Relaxed structures: amorphous SiO2/HfO2 with an oxide layer of 75% Ge and 25% Ag

Each slab has the added oxide between SiO2 below and HfO2 above. Learned potentials melted, quenched and relaxed it. DFT then relaxed only its middle, for up to 12 steps.

A slab (Ag2Ge6Hf24O109Si24), relaxed in r2SCAN:
165
Lattice="10.5 0 0 0 10.5 0 0 0 29" pbc="T T F"
O 0.797 4.043 5.346
O 8.543 4.627 5.322
O 10.306 6.548 5.344
O 1.223 1.496 5.353
O 3.434 2.932 5.638
O 5.775 4.204 5.583
O 0.224 9.252 5.682
Si 10.056 5 5.827
Si 1.808 2.898 5.962
Si 1.114 0.074 6.135
Si 7.151 4.893 6.146
O 6.842 6.506 6.178
O 2.092 7.518 6.174
Si 0.482 7.724 6.226
O 2.669 10.062 6.188
Si 4.738 3.371 6.54
O 4.549 8.046 6.484
Si 3.081 8.616 6.822
Si 5.918 7.465 7.115
O 5.706 2.26 7.31
O 0.391 0.531 7.503
O 10.038 4.964 7.458
O 1.788 3.089 7.6
O 7.397 4.171 7.593
O 6.677 8.809 7.597
O 8.363 1.619 7.688
O 4.088 4.281 7.737
O 0.072 7.45 7.802
Si 7.131 2.637 8.077
Si 9.507 0.617 8.31
O 5.611 6.534 8.408
O 2.691 8.867 8.387
O 8.942 9.605 8.415
Si 2.647 4.184 8.472
O 1.87 5.605 8.462
Si 0.286 5.98 8.482
Si 7.537 9.067 8.943
O 7.221 2.518 9.728
O 9.628 1.214 9.806
O 7.515 7.684 9.783
O 2.839 3.606 9.941
O 10.023 6.063 9.86
Si 6.411 6.489 9.865
Si 2.891 9.337 9.917
O 6.802 10.107 9.976
O 4.21 10.273 10.119
O 1.523 10.122 10.293
O 7.423 5.317 10.406
Si 8.652 2.265 10.557
O 9.39 3.69 10.592
Si 9.008 5.239 10.792
O 3.087 8.03 10.87
O 5.233 6.466 10.974
Si 5.56 10.202 11.071
O 1.093 2.081 11.347
Si 2.211 3.258 11.383
Si 1.152 0.47 11.623
Ag 5.777 3.078 11.801
Si 4.343 7.568 11.79
O 1.586 4.683 11.89
O 5.37 8.82 11.977
O 8.461 1.767 12.075
O 5.745 0.812 12.187
O 3.469 2.624 12.181
O 9.508 5.735 12.254
O 10.285 10.433 12.305
O 2.308 0.177 12.695
Si 0.425 5.215 12.903
Si 9.032 0.599 13.067
O 3.841 6.963 13.188
Ge 3.237 1.406 13.527
O 7.949 10.055 13.502
O 0.051 3.883 13.696
O 1.022 6.517 13.732
O 7.651 3.629 13.907
O 4.71 3.201 14.332
O 4.256 0.401 14.431
Hf 6.152 10.435 14.443
O 9.671 1.443 14.471
Ge 2.69 6.645 14.463
O 2.31 2.447 14.604
Ge 9.23 3.313 14.647
Ag 10.157 7.897 14.836
O 2.831 5.017 14.976
Ge 6.331 3.236 15.057
Si 3.363 3.519 15.26
O 6.733 1.574 15.358
O 2.764 7.74 15.766
O 1.659 10.362 15.801
Ge 0.022 0.363 15.903
O 5.91 9.258 15.941
O 9.399 9.531 15.959
O 9.362 4.008 16.149
O 6.017 4.519 16.121
O 3.481 3.314 16.838
Hf 2.496 9.09 17.219
O 10.325 0.853 17.563
O 4.032 10.315 17.819
O 7.562 0.305 17.895
O 7.672 5.584 17.948
O 0.703 5.722 17.855
O 7.658 8.299 17.908
O 0.69 8.681 17.948
Hf 6.012 9.498 17.921
O 7.625 3.114 17.97
O 0.653 3.218 17.991
Hf 5.984 4.384 18.108
O 4.138 5.538 18.122
Hf 9.361 4.232 18.204
Hf 2.308 4.362 18.217
Hf 9.265 9.496 18.196
O 2.797 7.824 18.942
O 5.498 2.649 19.101
O 5.544 7.87 19.164
Hf 7.536 1.67 19.344
Hf 0.731 7.024 19.337
Hf 3.985 1.268 19.375
Hf 0.596 1.704 19.36
O 2.574 2.758 19.427
Hf 7.65 6.898 19.387
Ge 4.167 6.74 19.478
O 9.425 8.015 19.608
O 9.344 2.765 19.674
O 5.821 0.197 19.798
O 9.368 0.249 19.82
O 2.182 0.274 19.775
O 9.398 5.54 19.832
O 5.907 5.514 19.883
O 2.324 5.558 19.902
O 0.581 1.42 21.47
O 4.088 1.416 21.465
O 7.593 1.417 21.465
O 0.591 6.672 21.479
O 4.097 6.671 21.47
O 7.591 6.669 21.474
O 0.588 4.146 21.668
O 4.091 4.143 21.655
O 7.591 4.142 21.665
O 0.586 9.391 21.671
O 4.087 9.391 21.664
O 7.591 9.389 21.666
Hf 5.84 0.005 21.947
Hf 2.337 0.008 21.953
Hf 9.337 0.009 21.954
Hf 2.342 5.262 21.954
Hf 5.841 5.26 21.953
Hf 9.339 5.261 21.96
Hf 4.089 2.673 23.046
Hf 0.587 2.673 23.054
Hf 7.588 2.669 23.051
Hf 0.588 7.924 23.064
Hf 4.09 7.922 23.057
Hf 7.589 7.921 23.06
O 2.337 1.381 23.421
O 5.84 1.377 23.416
O 9.335 1.378 23.427
O 2.347 6.63 23.429
O 5.84 6.627 23.43
O 9.338 6.629 23.436
O 2.342 3.821 23.476
O 5.836 3.819 23.477
O 9.337 3.82 23.484
O 2.338 9.073 23.484
O 5.838 9.071 23.48
O 9.337 9.072 23.488

A slab (Ag2Ge6Hf24O109Si24), relaxed in r2SCAN:
165
Lattice="10.5 0 0 0 10.5 0 0 0 29" pbc="T T F"
O 4.267 8.167 5.048
O 5.078 5.465 5.101
O 4.216 2.88 5.176
O 3.462 0.288 5.291
O 9.48 2.924 5.488
O 6.843 3.628 5.54
O 1.594 2.156 5.57
Si 5.203 6.975 5.727
O 1.657 8.867 5.687
Si 3.172 1.799 5.847
Si 5.261 3.991 5.801
O 6.788 7.422 5.83
Si 3.259 9.254 5.798
O 10.28 0.239 5.923
O 8.656 5.58 6.011
Si 0.085 1.847 6.119
Si 8.335 3.964 6.115
O 9.494 8.159 6.059
Si 0.212 9.227 6.41
Si 8.275 7.118 6.491
O 4.516 6.729 7.167
O 4.916 3.97 7.414
O 3.715 9.208 7.369
O 3.427 1.845 7.458
O 0.013 2.103 7.721
O 8.313 3.641 7.696
O 0.502 9.185 8.029
O 8.092 7.309 8.111
Si 3.869 7.798 8.166
Si 4.4 2.756 8.387
Si 9.313 2.744 8.589
O 2.362 7.375 8.594
O 5.733 1.923 8.782
O 10.434 6.661 8.91
Si 0.949 7.943 8.991
O 8.252 1.685 9.323
Si 8.926 6.978 9.444
O 3.49 3.413 9.552
O 4.688 8.038 9.581
Si 6.823 2.16 9.95
O 10.007 3.472 9.859
O 8.092 5.875 10.194
O 6.904 3.713 10.358
O 1.384 8.23 10.538
O 9.244 8.163 10.509
O 5.361 5.805 10.598
Si 6.837 5.178 10.913
Si 2.908 3.835 11.016
O 2.347 5.406 11.022
Si 4.854 7.291 11.029
O 6.189 1.544 11.296
O 1.572 3.01 11.41
Si 10.444 3.118 11.394
Si 1.959 6.937 11.471
O 9.936 1.632 11.821
O 3.46 7.461 11.877
O 4.128 3.386 12.022
Si 9.87 8.082 12.035
O 6.029 7.783 12.098
O 9.801 4.281 12.342
Ag 2.149 10.367 12.304
O 4.065 0.726 12.429
Si 4.973 2.009 12.411
O 0.611 7.02 12.411
O 10.315 9.601 12.385
O 7.059 5.465 12.485
Ag 6.21 9.98 12.773
O 8.596 7.633 12.906
Si 9.758 0.525 13.016
Si 7.137 6.971 13.096
O 8.265 0.377 13.591
O 5.84 2.285 13.732
Si 9.545 4.226 13.967
O 0.418 0.743 14.147
O 9.049 2.751 14.268
O 0.584 4.419 14.524
O 6.769 7.123 14.648
O 8.592 5.318 14.671
Hf 7.378 1.827 14.881
O 1.961 9.555 15.735
Ge 0.912 0.441 15.763
O 1.811 2.034 15.915
Ge 7.736 6.291 15.896
O 6.94 0.268 16.03
Ge 0.959 3.779 16.06
O 4.309 7.839 16.247
O 4.78 3.019 16.263
O 7.486 3.196 16.353
O 4.232 0.251 16.704
O 2.459 4.275 16.738
Ge 3.375 9.213 16.711
O 8.964 7.077 16.794
Ge 3.24 2.684 16.883
O 10.241 0.339 16.982
O 6.343 5.807 17.008
O 10.188 3.63 17.131
Ge 5.887 0.166 17.396
Hf 6.131 3.673 17.543
Hf 4.913 7.154 18.038
O 6.212 1.65 18.306
O 5.903 9.142 18.286
O 3.194 2.052 18.433
O 3.176 8.66 18.404
O 8.472 5.351 18.742
O 3.82 5.661 18.657
O 8.481 9.018 18.7
Hf 9.569 7.187 18.764
Hf 9.852 0.036 18.962
O 8.963 1.955 18.968
Hf 9.874 3.845 19.098
O 0.554 5.803 19.189
O 0.442 8.638 19.266
O 6.331 3.791 19.61
O 1.083 0.497 19.809
O 6.108 7.098 19.797
O 1.089 3.454 19.972
Hf 2.396 5.348 20.076
Hf 7.289 1.848 20.188
Hf 7.091 9.021 20.178
Hf 2.214 9.086 20.171
Hf 2.47 1.956 20.251
Hf 7.244 5.458 20.314
O 6.203 0.225 20.465
O 8.596 7.171 20.638
O 8.68 0.141 20.707
O 3.387 0.153 20.745
O 2.971 7.228 20.702
O 3.468 3.731 20.762
O 8.612 3.768 20.777
O 7.407 1.95 22.355
O 2.157 1.953 22.354
O 2.157 5.451 22.356
O 7.405 5.452 22.356
O 7.407 8.948 22.353
O 2.157 8.952 22.353
O 9.937 1.949 22.554
O 4.685 1.952 22.555
O 9.935 5.446 22.555
O 4.685 5.455 22.554
O 9.936 8.949 22.552
O 4.686 8.953 22.552
Hf 3.574 0.201 22.839
Hf 8.825 0.2 22.839
Hf 3.575 3.703 22.839
Hf 8.824 3.698 22.84
Hf 3.574 7.204 22.839
Hf 8.825 7.199 22.839
Hf 0.913 1.947 23.942
Hf 6.16 1.95 23.941
Hf 0.911 5.447 23.942
Hf 6.159 5.452 23.942
Hf 0.91 8.948 23.94
Hf 6.162 8.95 23.941
O 2.208 0.2 24.312
O 7.457 0.203 24.311
O 2.208 3.699 24.312
O 7.455 3.7 24.311
O 2.208 7.202 24.313
O 7.459 7.203 24.313
O 5.016 0.2 24.366
O 10.267 0.198 24.366
O 5.014 3.704 24.367
O 10.267 3.697 24.366
O 5.017 7.204 24.366
O 10.268 7.198 24.364

A slab (Ag2Ge6Hf24O109Si24), relaxed in r2SCAN:
165
Lattice="10.5 0 0 0 10.5 0 0 0 29" pbc="T T F"
O 6.141 0.869 5.207
O 4.824 8.987 5.328
O 6.362 3.542 5.434
O 5.346 5.989 5.385
O 8.602 1.873 5.494
O 3.577 0.885 5.827
Si 7.016 2.098 5.834
Si 4.957 0.007 5.935
O 0.947 1.643 5.968
O 10.083 3.88 5.957
O 9.335 6.486 6.018
Si 5.143 7.518 5.995
O 1.465 5.712 6.061
Si 9.977 2.309 6.303
Si 5.979 4.816 6.364
Si 10.425 5.354 6.513
O 6.708 7.78 6.475
Si 2.174 0.802 6.648
O 1.809 9.721 6.62
Si 7.979 6.825 6.893
O 3.753 7.246 6.858
O 7.331 5.355 7.083
Si 2.366 6.455 7.212
O 6.782 2.084 7.447
O 5.356 10.391 7.533
O 5.014 4.557 7.644
O 9.706 1.882 7.849
O 1.222 7.476 7.757
Si 1.21 9.049 7.967
O 10.347 5.186 8.129
O 2.41 1.189 8.244
O 8.545 7.534 8.213
O 10.334 9.829 8.242
Si 6.513 0.741 8.304
O 2.702 5.34 8.339
O 7.905 10.429 8.322
Si 9.359 0.531 8.684
Si 4.13 4.897 8.96
O 2.06 9.461 9.333
Si 2.439 0.533 9.717
Si 10.381 5.273 9.743
O 4.506 6.293 9.71
O 6.161 1.099 9.815
Si 8.328 7.167 9.77
O 4.091 3.755 10.108
O 8.853 5.672 10.122
O 6.788 7.354 10.082
O 9.285 0.746 10.282
O 0.808 6.565 10.275
O 3.796 0.463 10.542
O 1.572 1.62 10.543
O 0.299 3.91 10.506
Si 5.667 6.493 10.818
O 9.104 8.17 10.772
Si 5.235 0.88 11.113
O 6.162 4.957 11.113
Ge 0.27 7.987 11.246
Si 0.859 2.718 11.489
Si 5 3.865 11.509
O 0.514 9.713 11.477
Si 9.818 0.321 11.768
O 5.319 2.322 11.89
Ag 2.521 5.881 12.027
O 5.111 7.425 12.005
O 5.69 10.144 12.032
O 10.32 1.775 12.327
O 1.757 3.485 12.608
O 4.193 4.623 12.694
O 0.946 7.308 12.713
Si 5.436 8.773 12.886
O 8.774 10.235 12.873
O 6.885 8.49 13.582
O 6.406 4.912 13.827
O 4.172 8.905 13.853
Si 8.292 9.166 14.01
O 1.082 9.775 13.997
O 9.418 8.006 14.238
Si 1.984 3.321 14.253
Ge 0.668 8.101 14.285
O 2.365 1.747 14.438
Ge 4.72 4.978 14.495
O 3.132 4.273 14.914
O 0.64 3.704 15.021
O 8.252 3.021 15.055
Ge 1.421 0.49 15.184
Ge 7.274 4.402 15.262
O 4.615 6.547 15.383
O 1.79 7.471 15.42
O 8.051 9.782 15.505
Hf 3.654 8.465 15.728
O 10.409 1.048 15.82
O 5.641 4.338 16.104
O 8.174 5.573 16.182
O 5.283 9.545 16.218
Hf 9.822 2.931 16.292
O 2.468 10.215 16.384
Ge 6.876 9.285 16.698
Ag 1.93 5.6 17.11
Hf 5.446 6.002 17.41
O 10.329 4.48 17.587
O 3.973 7.587 17.605
O 6.995 7.696 17.61
O 3.269 2.377 17.833
O 8.185 2.401 17.776
O 10.238 7.322 17.884
O 0.31 2.034 18.088
Hf 8.907 5.842 18.069
O 7.367 10.166 18.147
Hf 2.198 0.823 18.306
O 6.928 5.09 18.519
O 0.495 10.055 18.505
Hf 9.212 0.716 18.566
O 4.252 5.085 18.563
O 3.464 10.058 19.131
Hf 7.364 3.328 19.448
Hf 3.611 3.428 19.459
Hf 0.302 3.51 19.545
Hf 3.665 8.211 19.503
Hf 0.08 8.382 19.488
O 1.896 4.559 19.586
Hf 7.339 8.57 19.598
O 9.056 4.56 19.739
O 5.52 2.573 19.92
O 8.759 7.208 19.934
O 1.873 7.522 19.994
O 5.54 7.605 20.002
O 8.977 9.73 19.951
O 1.969 1.952 20.064
O 8.96 1.96 20.096
O 0.204 3.269 21.689
O 3.698 3.272 21.688
O 7.206 3.269 21.686
O 0.203 8.519 21.684
O 3.698 8.521 21.684
O 7.206 8.519 21.682
O 0.207 0.743 21.879
O 3.706 0.746 21.878
O 7.207 0.744 21.88
O 0.209 5.991 21.88
O 3.706 5.995 21.879
O 7.208 5.993 21.874
Hf 1.956 1.863 22.172
Hf 5.457 1.861 22.17
Hf 8.958 1.861 22.172
Hf 1.956 7.112 22.171
Hf 5.458 7.111 22.166
Hf 8.958 7.11 22.167
Hf 0.207 4.526 23.273
Hf 3.706 4.529 23.271
Hf 7.208 4.527 23.267
Hf 0.206 9.774 23.269
Hf 3.705 9.778 23.269
Hf 7.207 9.773 23.267
O 1.955 3.236 23.644
O 5.455 3.236 23.639
O 8.957 3.233 23.642
O 1.954 8.485 23.64
O 5.456 8.485 23.634
O 8.956 8.482 23.637
O 1.957 0.427 23.698
O 5.456 0.425 23.697
O 8.957 0.424 23.699
O 1.959 5.678 23.701
O 5.459 5.677 23.694
O 8.956 5.676 23.696

A slab (Ag2Ge6Hf24O109Si24), relaxed in r2SCAN:
165
Lattice="10.5 0 0 0 10.5 0 0 0 29" pbc="T T F"
O 1.266 4.502 5.261
O 9.204 5.132 5.438
O 0.423 7.21 5.37
O 2.024 1.841 5.587
O 6.231 4.824 5.626
O 7.524 7.031 5.695
O 1.295 9.807 5.655
Si 0.225 5.643 5.826
O 9.134 9.117 5.809
O 6.347 9.361 5.776
O 3.734 3.728 5.97
Si 7.704 5.474 6.033
Si 2.143 3.384 6.09
Si 0.193 8.676 6.095
O 3.873 10.435 6.178
Si 2.305 0.413 6.32
Si 7.675 8.526 6.256
Si 4.957 4.532 6.655
Si 5.14 9.681 6.851
O 4.251 5.845 7.293
O 0.579 5.734 7.42
O 1.551 3.405 7.632
O 7.866 5.01 7.581
O 4.654 8.32 7.591
O 0.396 8.59 7.686
O 2.048 0.667 7.904
O 5.615 3.677 7.872
O 7.579 8.41 7.882
O 5.914 10.472 8.053
O 7.849 2.363 8.321
Si 7.139 3.821 8.401
Si 4.088 7.032 8.381
Si 1.022 4.642 8.544
O 2.556 7.418 8.731
Si 7.001 9.549 8.876
Si 1.189 8.236 9.034
O 8.326 10.428 9.114
Si 1.345 0.722 9.363
Si 8.683 1.447 9.415
O 10.339 1.452 9.418
O 10.16 4.708 9.507
O 2.215 4.918 9.623
O 4.846 6.761 9.757
O 1.325 9.656 9.829
O 6.965 4.111 10.003
O 0.308 7.275 9.966
O 2.405 1.565 10.233
O 6.793 8.658 10.233
Si 10.109 5.973 10.578
O 5.043 2.417 10.709
O 7.826 1.799 10.771
Si 6.582 2.873 11.001
O 8.634 6.507 11.044
Si 3.53 2.082 11.288
Si 2.298 4.953 11.265
Ge 4.579 7.184 11.445
Si 7.477 7.681 11.39
O 0.715 5.378 11.721
O 2.868 3.522 11.759
O 3.269 6.102 11.866
O 4.126 8.797 11.902
O 6.2 6.895 12.05
O 3.789 0.88 12.327
O 8.155 8.707 12.413
O 6.769 3.207 12.577
O 9.661 2.387 12.889
Si 3.641 9.903 13.028
O 10.142 10.29 13.393
Ge 8.009 2.411 13.505
O 2.15 9.649 13.601
O 1.675 2.024 13.736
Ag 10.255 4.802 13.754
Ge 8.532 9.742 13.751
O 7.551 0.735 13.878
Ge 0.092 1.357 14.01
O 3.851 3.369 14.512
O 4.402 9.885 14.47
O 8.476 3.637 14.722
Si 2.45 2.731 14.973
O 8.4 8.693 15.148
O 6.228 4.582 15.291
O 1.527 3.994 15.508
Ag 6.095 9.011 15.523
Hf 2.492 9.86 15.586
O 10.302 1.586 15.725
Ge 4.592 4.36 15.761
O 3.897 5.921 15.787
O 0.147 6.311 15.83
O 0.522 9.488 15.945
O 2.778 1.511 16.02
Si 7.458 3.817 15.995
O 7.063 2.296 16.364
Hf 9.848 8.057 16.48
Si 0.869 5.058 16.578
O 3.021 8.304 16.555
O 7.993 4.678 17.23
O 4.394 3.436 17.309
Hf 0.067 1.047 17.64
O 10.464 4.242 17.597
O 2.025 5.582 17.633
Hf 3.757 6.814 17.587
O 5.61 8.125 17.66
O 8.768 10.299 17.652
O 1.979 0.008 17.751
O 8.368 7.472 17.848
O 5.278 0.522 17.913
O 5.519 5.729 17.962
Hf 7.253 1.342 18.087
Hf 3.428 1.579 18.13
O 1.491 2.39 18.418
O 9.151 2.212 18.54
Ge 6.814 6.873 18.486
O 0.157 8.283 18.478
Hf 8.856 4.173 18.989
O 6.826 2.946 19.177
O 3.489 8.159 19.232
Hf 5.209 4.14 19.253
Hf 1.799 4.235 19.256
Hf 8.783 9.117 19.305
Hf 1.789 9.242 19.295
Hf 5.237 9.418 19.255
O 3.644 2.895 19.609
O 0.032 0.005 19.696
O 7.124 0.062 19.726
O 3.513 5.433 19.673
O 7.238 5.485 19.682
O 3.51 0.159 19.754
O 0.041 5.14 19.825
O 6.92 8.121 19.778
O 1.804 4.205 21.377
O 5.308 4.197 21.38
O 8.804 4.2 21.377
O 5.306 9.448 21.382
O 1.8 9.451 21.376
O 8.796 9.451 21.38
O 1.805 1.476 21.578
O 5.305 1.472 21.585
O 8.803 1.476 21.58
O 1.803 6.728 21.562
O 5.302 6.722 21.57
O 8.8 6.725 21.566
Hf 0.052 0.361 21.866
Hf 3.553 0.361 21.872
Hf 7.054 0.358 21.873
Hf 0.051 5.61 21.855
Hf 3.55 5.608 21.86
Hf 7.052 5.606 21.86
Hf 1.805 2.947 22.962
Hf 5.306 2.943 22.967
Hf 8.806 2.946 22.964
Hf 1.801 8.192 22.956
Hf 5.303 8.189 22.96
Hf 8.801 8.19 22.959
O 0.054 4.236 23.328
O 3.552 4.235 23.332
O 7.057 4.234 23.335
O 0.048 9.481 23.331
O 3.547 9.479 23.334
O 7.05 9.478 23.34
O 0.056 1.795 23.393
O 3.554 1.795 23.399
O 7.056 1.793 23.401
O 0.052 7.04 23.382
O 3.549 7.04 23.386
O 7.051 7.038 23.387

A slab (Ag2Ge6Hf24O109Si24), relaxed in r2SCAN:
165
Lattice="10.5 0 0 0 10.5 0 0 0 29" pbc="T T F"
O 4.432 2.27 5.15
O 1.666 3.479 5.267
O 6.175 0.134 5.435
O 9.395 3.806 5.494
O 7.003 2.709 5.568
O 8.606 9.774 5.819
Si 5.783 1.675 5.877
Si 3.135 2.977 5.883
O 7.207 5.324 6.11
O 6.801 7.912 6.092
O 0.163 8.031 6.142
Si 0.353 3.848 6.218
Si 7.929 3.869 6.22
Si 7.053 9.508 6.261
O 0.58 0.2 6.375
O 3.737 4.37 6.448
O 2.503 6.864 6.595
Si 10.016 9.482 6.558
O 0.433 5.36 6.835
O 2.725 1.775 6.888
Si 6.63 6.561 6.997
Si 0.928 6.899 7.048
Si 3.577 5.791 7.194
O 5.041 6.431 7.285
Si 1.262 1.297 7.378
O 0.365 2.667 7.365
O 5.627 1.62 7.511
O 8.175 3.65 7.807
O 6.676 9.743 7.834
O 9.646 9.429 8.126
O 7.392 6.573 8.441
Si 6.426 0.661 8.569
O 2.892 5.455 8.625
O 0.65 7.372 8.603
O 1.536 0.612 8.807
O 7.923 1.244 8.832
Si 8.071 3.046 9.281
Si 10.076 8.4 9.319
O 8.812 4.544 9.835
Si 8.142 6.059 9.811
O 5.635 0.457 9.964
O 3.362 3.228 10.082
Si 3.057 4.85 10.089
O 9.119 7.342 10.086
Si 1.27 0.071 10.319
O 10.47 9.593 10.374
O 7.07 2.995 10.547
O 4.219 5.731 10.788
O 1.658 5.016 10.894
O 7.051 6.086 11.005
O 1.424 1.524 11.052
O 2.263 9.571 11.159
Si 2.844 2.273 11.305
Si 5.386 0.485 11.567
O 3.936 1.205 11.797
Ge 5.591 5.695 11.829
Si 6.854 2.98 12.181
O 5.397 9.502 12.165
O 6.405 1.443 12.411
Si 1.46 4.411 12.391
O 0.042 3.671 12.537
O 5.679 4.07 12.481
O 2.621 3.281 12.563
Si 1.795 9.125 12.68
O 0.561 8.04 12.757
O 8.079 3.377 13.146
O 5.489 6.874 13.104
O 3.093 8.474 13.361
O 1.192 10.467 13.387
O 1.612 5.597 13.463
O 9.286 5.753 13.457
Ge 4.822 8.489 13.505
Si 9.437 4.09 13.661
Ge 0.283 6.672 13.789
Ag 3.33 1.657 14.319
Ag 7.368 6.912 14.48
Ge 0.197 0.324 14.818
O 9.017 0.639 14.75
O 5.618 9.014 14.95
O 9.993 3.808 15.137
O 2.672 3.917 15.329
O 8.607 8.546 15.337
O 0.229 6.94 15.496
O 4.074 6.883 15.481
O 6.37 1.345 15.73
O 1.205 1.457 15.666
O 0.479 9.507 15.962
Hf 7.616 10.326 16.048
Si 9.975 8.236 16.13
O 3.102 9.434 16.128
Hf 1.127 3.482 16.357
O 5.291 4.049 16.474
Hf 3.683 5.28 16.469
O 3.718 1.617 16.583
Ge 5.269 2.328 16.612
Hf 4.597 8.364 16.764
O 6.611 8.758 17.285
Hf 2.345 0.224 17.353
O 1.874 5.058 17.475
O 8.405 0.423 17.723
O 9.59 8.138 17.685
O 1.553 2.291 17.99
O 4.562 6.54 17.977
O 1.644 7.604 18.305
O 5.736 2.124 18.364
O 4.079 9.999 18.45
O 8.333 6.216 18.674
O 1.008 10.145 18.741
O 8.388 3.193 18.826
Hf 7.647 8.203 18.938
Ge 0.315 8.543 19.028
Si 6.848 2.989 19.226
Hf 1.754 6.024 19.506
Hf 8.784 0.682 19.713
O 0.325 4.466 19.737
O 3.162 4.451 19.734
Hf 5.094 0.496 19.803
Hf 1.72 2.838 19.839
O 6.426 4.39 19.84
O 9.271 9.263 19.803
O 6.771 9.903 19.766
Hf 8.873 4.958 19.914
Hf 4.908 5.838 19.861
O 6.505 7.141 20.248
O 3.4 1.721 20.288
O 10.364 1.819 20.326
O 0.055 7.108 20.254
O 6.936 1.805 20.358
O 3.36 7 20.383
O 1.599 0.499 21.965
O 5.101 0.503 21.965
O 8.607 0.499 21.966
O 1.598 5.749 21.966
O 5.097 5.752 21.964
O 8.607 5.75 21.966
O 1.599 3.027 22.161
O 5.095 3.03 22.158
O 8.596 3.027 22.163
O 1.595 8.277 22.165
O 5.095 8.279 22.162
O 8.593 8.276 22.164
Hf 3.346 1.916 22.449
Hf 6.845 1.917 22.45
Hf 10.347 1.914 22.449
Hf 3.344 7.167 22.451
Hf 6.843 7.166 22.452
Hf 10.345 7.164 22.452
Hf 5.096 4.502 23.549
Hf 8.599 4.501 23.55
Hf 1.598 4.501 23.55
Hf 1.596 9.752 23.551
Hf 5.096 9.752 23.55
Hf 8.596 9.751 23.551
O 3.346 0.546 23.921
O 6.848 0.546 23.92
O 10.348 0.544 23.923
O 3.346 5.797 23.923
O 6.847 5.795 23.921
O 10.349 5.795 23.925
O 3.348 3.355 23.975
O 6.844 3.356 23.974
O 10.348 3.355 23.973
O 3.347 8.606 23.976
O 6.842 8.605 23.978
O 10.344 8.604 23.975
